Relaxed surfaces of Hf5N6Ti2Sn2 (P-3m1)

Miller indices refer to the conventional cell with roughly a = 3.2 Å, c = 22.8 Å. A slab's termination, or an adsorbate's site, needn't be the most stable one. Unless it was free, the lattice is the bulk crystal's, which may come from another functional.

A (0001) slab (5 Hf, 6 N, 2 Sn and 2 Ti atoms), relaxed in r2SCAN:
15
Lattice="3.167 0 0 -1.5835 2.7427 0 0 0 35.0783" pbc="T T F"
Sn 0 0 7.334
Ti 1.584 0.914 9.786
N 0 1.828 10.899
Hf 0 0 12.183
N 1.584 0.914 13.477
Hf 0 1.828 14.879
N 1.584 0.914 16.275
Hf 0 0 17.539
N 0 1.828 18.804
Hf 1.584 0.914 20.199
N 0 1.828 21.602
Hf 0 0 22.896
N 1.584 0.914 24.18
Ti 0 1.828 25.292
Sn 0 0 27.745
